Relaxed structures: MgSbSe2Br

Films of MgSbSe2Br were cut with (010), (100) or (110) faces. Each has the bulk's composition, and bare surfaces. Indices refer to the conventional cell of the ordered crystal (C2/m). The in-plane lattice was held at the bulk's, and all atoms relaxed.

MgSbSe2Br (C2/m), relaxed in HSE06:
{"group": "C2/m", "cell": {"a": 13.325, "b": 3.934, "c": 10.256, "beta": 90.06}, "sites": [["Br", "4i", 0.1233, 0.5, 0.5692], ["Mg", "2a", 0, 0, 0], ["Mg", "2c", 0, 0, 0.5], ["Sb", "4i", 0.2054, 0.5, 0.1857], ["Se", "4i", 0.0742, 0, 0.2434], ["Se", "4i", 0.138, 0.5, 0.9491]]}

MgSbSe2Br (C2/m), relaxed in r2SCAN:
{"group": "C2/m", "cell": {"a": 13.255, "b": 3.955, "c": 10.175, "beta": 90.25}, "sites": [["Br", "4i", 0.1252, 0.5, 0.5697], ["Mg", "2a", 0, 0, 0], ["Mg", "2c", 0, 0, 0.5], ["Sb", "4i", 0.2075, 0.5, 0.1877], ["Se", "4i", 0.0743, 0, 0.2448], ["Se", "4i", 0.1378, 0.5, 0.9479]]}

The (010) surface of MgSbSe2Br (C2/m), 7.9 Å film, relaxed in HSE06:
40
Lattice="10.2561 0.072 0 -0.1124 13.3173 0 0 0 18.9125" pbc="T T F"
Se 9.642 2.105 6.146
Se 0.502 11.284 6.146
Se 7.738 5.777 6.2
Se 2.405 7.612 6.2
Br 5.961 1.85 6.556
Br 4.183 11.539 6.556
Sb 1.72 2.948 6.837
Mg -0.056 6.659 6.828
Sb 8.424 10.441 6.837
Mg 5.072 6.695 7.074
Mg 0 0 7.757
Sb 8.192 3.788 7.789
Sb 1.952 9.602 7.789
Mg 5.128 0.036 8.147
Se 0.442 4.656 8.378
Se 9.701 8.733 8.378
Se 2.262 1.096 8.527
Se 7.882 12.293 8.527
Br 4.404 4.953 8.66
Br 5.74 8.436 8.66
Br 5.796 1.777 10.252
Br 4.347 11.612 10.252
Se 7.938 5.635 10.385
Se 2.205 7.755 10.385
Se 9.758 2.074 10.534
Se 0.386 11.315 10.534
Mg 5.072 6.695 10.765
Sb 2.008 2.943 11.124
Sb 8.136 10.446 11.124
Mg -0.056 6.659 11.156
Mg 5.128 0.036 11.838
Mg 0 0 12.084
Sb 8.48 3.782 12.075
Sb 1.663 9.607 12.075
Br 4.239 4.88 12.357
Br 5.905 8.509 12.357
Se 2.462 0.953 12.712
Se 7.682 12.436 12.712
Se 0.558 4.625 12.766
Se 9.586 8.764 12.766

The (010) surface of MgSbSe2Br (C2/m), 7.9 Å film, relaxed in PBEsol:
40
Lattice="9.9287 0.0018 0 -0.1979 12.9904 0 0 0 18.9125" pbc="T T F"
Se 9.357 1.971 6.213
Se 7.39 5.564 6.165
Se 2.341 7.428 6.165
Se 0.374 11.021 6.213
Br 5.728 1.814 6.537
Br 4.002 11.178 6.537
Mg -0.099 6.495 6.841
Sb 1.749 2.932 6.944
Sb 7.982 10.06 6.944
Mg 4.865 6.496 7.03
Sb 7.814 3.588 7.829
Sb 1.916 9.404 7.829
Mg 0 0 7.911
Mg 4.964 0.001 8.201
Se 0.403 4.588 8.499
Se 9.328 8.404 8.499
Se 2.309 1.038 8.617
Se 7.422 11.954 8.617
Br 4.185 4.74 8.653
Br 5.546 8.253 8.653
Br 5.645 1.757 10.26
Se 7.521 5.459 10.296
Se 2.21 7.533 10.296
Br 4.086 11.235 10.26
Se 9.427 1.909 10.414
Se 0.304 11.084 10.414
Mg 4.865 6.496 10.712
Mg -0.099 6.495 11.002
Sb 2.015 2.909 11.084
Sb 7.715 10.084 11.084
Mg 4.964 0.001 11.882
Sb 8.081 3.565 11.969
Sb 1.65 9.427 11.969
Mg 0 0 12.072
Br 4.101 4.682 12.376
Br 5.629 8.31 12.376
Se 2.44 0.933 12.747
Se 0.473 4.526 12.7
Se 9.258 8.466 12.7
Se 7.291 12.06 12.747

The (010) surface of MgSbSe2Br (C2/m), 7.9 Å film, relaxed in r2SCAN:
40
Lattice="10.1781 0.062 0 -0.1242 13.2591 0 0 0 18.9125" pbc="T T F"
Se 9.569 2.072 6.146
Se 0.485 11.249 6.146
Se 7.644 5.751 6.174
Se 2.409 7.57 6.174
Br 5.878 1.86 6.542
Br 4.176 11.461 6.542
Sb 1.735 2.938 6.836
Mg -0.062 6.63 6.807
Sb 8.318 10.384 6.836
Mg 5.027 6.661 7.054
Mg 0 0 7.782
Sb 8.089 3.758 7.777
Sb 1.964 9.563 7.777
Mg 5.089 0.031 8.163
Se 0.445 4.654 8.379
Se 9.609 8.667 8.379
Se 2.286 1.071 8.526
Se 7.768 12.25 8.526
Br 4.357 4.912 8.655
Br 5.697 8.409 8.655
Br 5.759 1.779 10.257
Br 4.294 11.542 10.257
Se 7.83 5.62 10.386
Se 2.224 7.701 10.386
Se 9.671 2.037 10.533
Se 0.383 11.284 10.533
Mg 5.027 6.661 10.749
Sb 2.027 2.933 11.135
Mg -0.062 6.63 11.131
Sb 8.027 10.388 11.135
Mg 5.089 0.031 11.858
Mg 0 0 12.105
Sb 8.381 3.754 12.076
Sb 1.673 9.567 12.076
Br 4.238 4.831 12.371
Br 5.816 8.49 12.371
Se 2.472 0.94 12.739
Se 7.582 12.381 12.739
Se 0.547 4.62 12.767
Se 9.507 8.701 12.767

The (100) surface of MgSbSe2Br (C2/m), 13.0 Å film, relaxed in HSE06:
20
Lattice="10.2561 0 0 0 3.9343 0 0 0 25.0834" pbc="T T F"
Sb 8.106 0 6.785
Se 0.305 0 7.31
Br 4.333 0 7.59
Se 7.539 1.967 8.465
Mg 10.215 1.967 9.119
Mg 4.858 1.967 9.276
Se 2.334 1.967 10.269
Br 5.673 0 10.909
Se 9.589 0 11.052
Sb 1.721 0 12.033
Sb 8.225 1.967 13.051
Se 0.357 1.967 14.032
Br 4.273 1.967 14.174
Se 7.612 0 14.815
Mg 5.088 0 15.807
Mg 9.986 0 15.964
Se 2.406 0 16.618
Br 5.613 1.967 17.493
Se 9.641 1.967 17.773
Sb 1.84 1.967 18.299

The (100) surface of MgSbSe2Br (C2/m), 13.0 Å film, relaxed in PBEsol:
20
Lattice="9.9287 0 0 0 3.9428 0 0 0 25.0834" pbc="T T F"
Sb 7.854 0 6.906
Se 0.413 0 7.351
Br 4.245 0 7.68
Se 7.357 1.971 8.625
Mg 0.094 1.971 9.137
Mg 4.746 1.971 9.366
Se 2.342 1.971 10.416
Br 5.603 0 11.016
Se 9.291 0 11.077
Sb 1.72 0 12.218
Sb 7.908 1.971 12.866
Se 0.337 1.971 14.006
Br 4.026 1.971 14.067
Se 7.286 0 14.667
Mg 4.882 0 15.718
Mg 9.535 0 15.946
Se 2.271 0 16.458
Br 5.383 1.971 17.403
Se 9.216 1.971 17.733
Sb 1.775 1.971 18.177

The (100) surface of MgSbSe2Br (C2/m), 13.0 Å film, relaxed in r2SCAN:
20
Lattice="10.1781 0 0 0 3.9543 0 0 0 25.0834" pbc="T T F"
Sb 8.085 0 6.787
Se 0.364 0 7.32
Br 4.301 0 7.619
Se 7.507 1.977 8.477
Mg 0.001 1.977 9.126
Mg 4.847 1.977 9.297
Se 2.353 1.977 10.3
Br 5.667 0 10.942
Se 9.52 0 11.046
Sb 1.731 0 12.076
Sb 8.14 1.977 13.007
Se 0.35 1.977 14.037
Br 4.203 1.977 14.141
Se 7.517 0 14.783
Mg 5.023 0 15.786
Mg 9.869 0 15.958
Se 2.363 0 16.606
Br 5.569 1.977 17.464
Se 9.506 1.977 17.763
Sb 1.785 1.977 18.296

The (110) surface of MgSbSe2Br (C2/m), 11.3 Å film, relaxed in HSE06:
30
Lattice="10.2561 0.0689 0 -0.0562 6.9429 0 0 0 23.3509" pbc="T T F"
Se 0.675 5.836 6.371
Br 4.289 6.093 6.789
Sb 8.621 4.994 7.033
Se 2.373 2.318 7.112
Mg 0.268 1.039 7.971
Se 7.939 0.291 8.114
Mg 4.413 1.161 8.257
Sb 1.988 4.502 8.393
Se 9.759 3.65 8.992
Br 5.74 3.158 9.138
Se 0.608 0.071 10.402
Br 4.353 0.138 10.584
Sb 8.342 6.315 10.674
Se 2.452 3.275 11.309
Mg 0.016 2.343 11.675
Mg 5.144 2.377 11.675
Se 7.836 1.48 12.042
Sb 1.889 5.383 12.677
Br 5.935 4.617 12.767
Se 9.68 4.684 12.949
Br 4.548 1.597 14.213
Se 0.529 1.105 14.359
Sb 8.3 0.253 14.958
Mg 5.875 3.594 15.094
Se 2.349 4.464 15.237
Mg 10.02 3.716 15.38
Se 7.915 2.437 16.239
Sb 1.611 6.704 16.318
Br 5.943 5.605 16.562
Se 9.557 5.862 16.98

The (110) surface of MgSbSe2Br (C2/m), 11.3 Å film, relaxed in PBEsol:
30
Lattice="9.9287 0.0017 0 -0.099 6.7878 0 0 0 23.3509" pbc="T T F"
Se 0.511 5.677 6.373
Br 4.139 5.83 6.722
Se 2.378 2.226 7.141
Sb 8.146 4.766 7.129
Mg 0.228 1.014 7.96
Se 7.546 0.249 8.209
Mg 4.477 1.062 8.202
Sb 1.962 4.436 8.408
Se 9.405 3.473 9.072
Br 5.653 3.15 9.186
Se 0.599 0.022 10.391
Br 4.253 0.038 10.527
Sb 7.963 5.993 10.762
Se 2.402 3.229 11.205
Mg 0 2.29 11.675
Mg 4.965 2.291 11.675
Se 7.527 1.354 12.146
Sb 1.868 5.377 12.589
Br 5.677 4.545 12.824
Se 9.33 4.561 12.96
Br 4.276 1.432 14.165
Se 0.525 1.11 14.279
Sb 7.968 0.147 14.943
Mg 5.452 3.521 15.149
Se 2.383 4.333 15.142
Mg 9.701 3.569 15.391
Se 7.552 2.357 16.21
Sb 1.685 6.605 16.222
Br 5.692 5.541 16.629
Se 9.319 5.693 16.978

The (110) surface of MgSbSe2Br (C2/m), 11.3 Å film, relaxed in r2SCAN:
30
Lattice="10.1781 0.0593 0 -0.0621 6.918 0 0 0 23.3509" pbc="T T F"
Se 0.63 5.798 6.353
Br 4.288 6.027 6.748
Sb 8.498 4.936 7.039
Se 2.396 2.271 7.114
Mg 0.259 1.022 7.956
Se 7.833 0.277 8.12
Mg 4.478 1.129 8.22
Sb 1.998 4.468 8.376
Se 9.674 3.592 8.996
Br 5.729 3.181 9.143
Se 0.601 0.065 10.396
Br 4.358 0.11 10.546
Sb 8.241 6.263 10.702
Se 2.454 3.257 11.287
Mg 0.014 2.335 11.675
Mg 5.103 2.364 11.675
Se 7.751 1.472 12.064
Sb 1.902 5.384 12.649
Br 5.847 4.619 12.805
Se 9.605 4.663 12.955
Br 4.477 1.548 14.208
Se 0.531 1.136 14.355
Sb 8.207 0.26 14.974
Mg 5.728 3.6 15.131
Se 2.373 4.452 15.231
Mg 9.947 3.707 15.395
Se 7.81 2.458 16.237
Sb 1.645 6.711 16.312
Br 5.855 5.619 16.603
Se 9.513 5.849 16.998
